Relaxed structures: P63/mmc Hf(0001) on 4H SiC(0001)A

4 cells of Hf(0001) on 4 of SiC(0001)A, with [1-210] along [11-20]; the film is strained by −3.4% and −3.4% in the plane and +1.3% along its normal. The learned potential PET-MAD placed the film on the substrate, for up to three pairs of terminations. DFT then relaxed up to 6 Å on each side of the interface, with the rest of the substrate held and the rest of the film rigid, and the same atoms of each slab alone.

The interface (C40Hf20Si40), relaxed in r2SCAN+rVV10:
100
Lattice="6.1479 0 0 -3.074 5.3243 0 0 0 50.4" pbc="T T F"
C 1.532 0.915 7.36
C 0.015 3.538 7.371
C 3.045 3.537 7.366
Si 1.531 2.664 7.791
Si -1.545 2.845 7.866
Si -2.903 5.225 7.875
Si -0.171 5.233 7.868
C 3.09 0.01 9.776
C 6.129 0.01 9.777
C 4.609 2.639 9.777
C 1.536 2.662 9.782
Si 0.011 1.781 10.383
Si 3.061 1.78 10.383
Si -1.537 4.435 10.385
Si 1.536 4.423 10.383
C 0 1.775 12.279
C 3.074 1.775 12.279
C -1.537 4.437 12.279
C 1.537 4.437 12.279
Si 0 0 12.902
Si 3.074 0 12.902
Si -1.537 2.662 12.902
Si 1.537 2.662 12.902
C 0 0 14.788
C 3.074 0 14.788
C -1.537 2.662 14.788
C 1.537 2.662 14.788
Si 1.537 0.887 15.419
Si 4.611 0.887 15.419
Si 0 3.549 15.419
Si 3.074 3.549 15.419
C 1.537 0.887 17.31
C 4.611 0.887 17.31
C 0 3.549 17.31
C 3.074 3.549 17.31
Si 0 0 17.934
Si 3.074 0 17.934
Si -1.537 2.662 17.934
Si 1.537 2.662 17.934
C 0 0 19.819
C 3.074 0 19.819
C -1.537 2.662 19.819
C 1.537 2.662 19.819
Si 0 1.775 20.45
Si 3.074 1.775 20.45
Si -1.537 4.437 20.45
Si 1.537 4.437 20.45
C 0 1.775 22.342
C 3.074 1.775 22.342
C -1.537 4.437 22.342
C 1.537 4.437 22.342
Si 0 0 22.965
Si 3.074 0 22.965
Si -1.537 2.662 22.965
Si 1.537 2.662 22.965
C 0 0 24.851
C 3.074 0 24.851
C -1.537 2.662 24.851
C 1.537 2.662 24.851
Si 1.537 0.887 25.481
Si 4.611 0.887 25.481
Si 0 3.549 25.481
Si 3.074 3.549 25.481
C 1.54 0.885 27.382
C 4.608 0.886 27.383
C 3.074 3.549 27.37
C 0 3.553 27.383
Si 3.074 0 28.021
Si 1.542 2.665 27.988
Si 4.606 2.665 27.99
Si 3.074 5.319 27.988
C 3.074 0 29.93
C 1.538 2.664 29.87
C 4.609 2.663 29.874
C 3.074 5.322 29.871
Si 0.002 1.774 30.426
Si 3.072 1.792 30.553
Si -1.552 4.43 30.553
Si 1.553 4.428 30.556
C 0.005 1.772 32.233
Hf 3.075 0 32.924
Hf 1.662 2.733 32.875
Hf 4.491 2.732 32.854
Hf 3.075 5.181 32.875
Hf 0 1.775 35.546
Hf 3.082 1.779 35.464
Hf -1.536 4.429 35.464
Hf 1.54 4.436 35.472
Hf 3.072 0.002 38.064
Hf 6.146 0.002 38.064
Hf 1.535 2.664 38.064
Hf 4.609 2.664 38.064
Hf -0.001 1.773 40.652
Hf 3.073 1.773 40.652
Hf -1.538 4.435 40.652
Hf 1.536 4.435 40.652
Hf 1.534 2.658 43.121
Hf 4.608 2.658 43.121
Hf -0.003 5.32 43.121
Hf 3.071 5.32 43.121

The strained slab of P63/mmc Hf(0001) alone (Hf20), relaxed in r2SCAN+rVV10:
20
Lattice="6.1479 0 0 -3.074 5.3243 0 0 0 24" pbc="T T F"
Hf 3.071 0.002 6.953
Hf 6.145 0.003 6.953
Hf 1.534 2.665 6.953
Hf 4.608 2.665 6.953
Hf 0.01 1.772 9.364
Hf 3.084 1.772 9.363
Hf -1.527 4.434 9.364
Hf 1.547 4.434 9.364
Hf 0.01 0 12.001
Hf 3.084 0 12.001
Hf -1.527 2.662 12.001
Hf 1.547 2.662 12.001
Hf 0.011 1.771 14.589
Hf 3.085 1.771 14.589
Hf -1.526 4.433 14.589
Hf 1.548 4.433 14.589
Hf -1.528 2.656 17.058
Hf 1.545 2.656 17.058
Hf -3.066 5.318 17.058
Hf 0.008 5.318 17.058

The interface (C40Hf20Si40), relaxed in r2SCAN+rVV10:
100
Lattice="6.1479 0 0 -3.074 5.3243 0 0 0 50.4" pbc="T T F"
C 0.018 0.01 7.282
C 3.049 0.013 7.287
C 1.536 2.64 7.29
Si 1.532 0.888 7.718
Si 4.608 0.702 7.791
Si 0.149 3.639 7.788
Si 2.921 3.638 7.787
C 1.536 0.887 9.706
C 4.61 0.903 9.7
C -0.016 3.542 9.7
C 3.088 3.54 9.699
Si 0.014 0.008 10.284
Si 3.058 0.009 10.285
Si 1.536 2.645 10.284
Si 4.611 2.661 10.293
C 0 0 12.184
C 3.074 0 12.184
C -1.537 2.662 12.184
C 1.537 2.662 12.184
Si 0 1.775 12.814
Si 3.074 1.775 12.814
Si -1.537 4.437 12.814
Si 1.537 4.437 12.814
C 0 1.775 14.706
C 3.074 1.775 14.706
C -1.537 4.437 14.706
C 1.537 4.437 14.706
Si 0 0 15.329
Si 3.074 0 15.329
Si -1.537 2.662 15.329
Si 1.537 2.662 15.329
C 0 0 17.215
C 3.074 0 17.215
C -1.537 2.662 17.215
C 1.537 2.662 17.215
Si 1.537 0.887 17.846
Si 4.611 0.887 17.846
Si 0 3.549 17.846
Si 3.074 3.549 17.846
C 1.537 0.887 19.738
C 4.611 0.887 19.738
C 0 3.549 19.738
C 3.074 3.549 19.738
Si 0 0 20.361
Si 3.074 0 20.361
Si -1.537 2.662 20.361
Si 1.537 2.662 20.361
C 0 0 22.246
C 3.074 0 22.246
C -1.537 2.662 22.246
C 1.537 2.662 22.246
Si 0 1.775 22.877
Si 3.074 1.775 22.877
Si -1.537 4.437 22.877
Si 1.537 4.437 22.877
C 0 1.775 24.769
C 3.074 1.775 24.769
C -1.537 4.437 24.769
C 1.537 4.437 24.769
Si 0 0 25.392
Si 3.074 0 25.392
Si -1.537 2.662 25.392
Si 1.537 2.662 25.392
C 3.077 0.003 27.283
C 6.143 0.005 27.28
C 1.536 2.662 27.288
C 4.612 2.655 27.278
Si 1.535 0.875 27.904
Si 4.61 0.887 27.937
Si -0.014 3.555 27.901
Si 3.088 3.557 27.895
C 1.534 0.873 29.797
C -0.018 3.555 29.786
C 3.092 3.559 29.768
C 4.609 0.885 29.869
Si 1.543 2.672 30.294
Si -1.544 2.684 30.507
Si -3.061 5.305 30.502
Si -0.016 5.311 30.493
C 1.59 2.723 32.063
Hf 1.536 0.859 32.896
Hf 4.612 0.892 32.962
Hf -0.039 3.574 32.953
Hf 3.132 3.591 33.07
Hf -0.002 1.774 35.475
Hf 3.071 1.769 35.509
Hf 1.53 4.446 35.519
Hf -1.526 4.453 35.605
Hf 1.541 0.892 38.123
Hf 4.615 0.892 38.123
Hf 0.004 3.554 38.123
Hf 3.078 3.554 38.123
Hf 0.002 1.777 40.711
Hf 3.076 1.777 40.711
Hf -1.535 4.439 40.711
Hf 1.539 4.439 40.711
Hf 1.535 0.89 43.18
Hf 4.609 0.89 43.18
Hf -0.002 3.553 43.18
Hf 3.072 3.553 43.18

The interface (C40Hf20Si40), relaxed in r2SCAN+rVV10:
100
Lattice="6.1479 0 0 -3.074 5.3243 0 0 0 50.4" pbc="T T F"
Si 3.072 1.773 7.076
C 1.629 0.942 8.003
C 4.512 0.941 8.001
C 3.071 3.441 7.998
C -0.004 3.549 8.137
Si 3.071 5.324 8.347
Si -1.455 2.71 8.696
Si 1.448 2.712 8.694
Si -0.003 5.225 8.696
C 3.073 5.324 10.402
C 3.073 0.009 10.574
C 1.545 2.656 10.573
C 4.6 2.656 10.573
Si -0.001 1.761 11.14
Si -1.55 4.443 11.14
Si 1.548 4.443 11.14
Si 3.073 1.773 11.173
C 0 1.775 13.043
C 3.074 1.775 13.043
C -1.537 4.437 13.043
C 1.537 4.437 13.043
Si 0 0 13.666
Si 3.074 0 13.666
Si -1.537 2.662 13.666
Si 1.537 2.662 13.666
C 0 0 15.551
C 3.074 0 15.551
C -1.537 2.662 15.551
C 1.537 2.662 15.551
Si 1.537 0.887 16.182
Si 4.611 0.887 16.182
Si 0 3.549 16.182
Si 3.074 3.549 16.182
C 1.537 0.887 18.074
C 4.611 0.887 18.074
C 0 3.549 18.074
C 3.074 3.549 18.074
Si 0 0 18.697
Si 3.074 0 18.697
Si -1.537 2.662 18.697
Si 1.537 2.662 18.697
C 0 0 20.583
C 3.074 0 20.583
C -1.537 2.662 20.583
C 1.537 2.662 20.583
Si 0 1.775 21.213
Si 3.074 1.775 21.213
Si -1.537 4.437 21.213
Si 1.537 4.437 21.213
C 0 1.775 23.105
C 3.074 1.775 23.105
C -1.537 4.437 23.105
C 1.537 4.437 23.105
Si 0 0 23.729
Si 3.074 0 23.729
Si -1.537 2.662 23.729
Si 1.537 2.662 23.729
C 0 0 25.614
C 3.074 0 25.614
C -1.537 2.662 25.614
C 1.537 2.662 25.614
Si 4.611 0.877 26.241
Si 0.008 3.555 26.24
Si 3.066 3.554 26.24
Si 1.537 0.887 26.266
C 4.611 0.875 28.13
C 0.011 3.556 28.13
C 3.062 3.557 28.129
C 1.537 0.887 28.168
Si -1.537 2.663 28.656
Si 1.537 2.679 28.804
Si 0.015 5.316 28.809
Si 3.059 5.316 28.805
C -1.538 2.663 30.511
C 1.537 2.667 30.692
C 0.01 5.319 30.7
C 3.07 5.322 30.692
Si -0.02 1.786 31.053
Si 3.092 1.784 31.054
Si -1.536 4.417 31.054
Hf 1.536 2.708 32.977
Hf 0.034 5.305 32.981
Hf 3.035 5.304 32.979
Hf 4.608 2.664 33.178
Hf 1.534 0.89 35.609
Hf 4.607 0.885 35.666
Hf 0.001 3.557 35.666
Hf 3.064 3.557 35.666
Hf 0.001 0.001 38.221
Hf 3.075 0.001 38.221
Hf -1.536 2.663 38.221
Hf 1.538 2.663 38.221
Hf 1.536 0.886 40.809
Hf 4.61 0.886 40.809
Hf -0.001 3.548 40.809
Hf 3.073 3.548 40.809
Hf 1.532 2.661 43.278
Hf 4.607 2.661 43.278
Hf -0.004 5.323 43.278
Hf 3.07 5.323 43.278
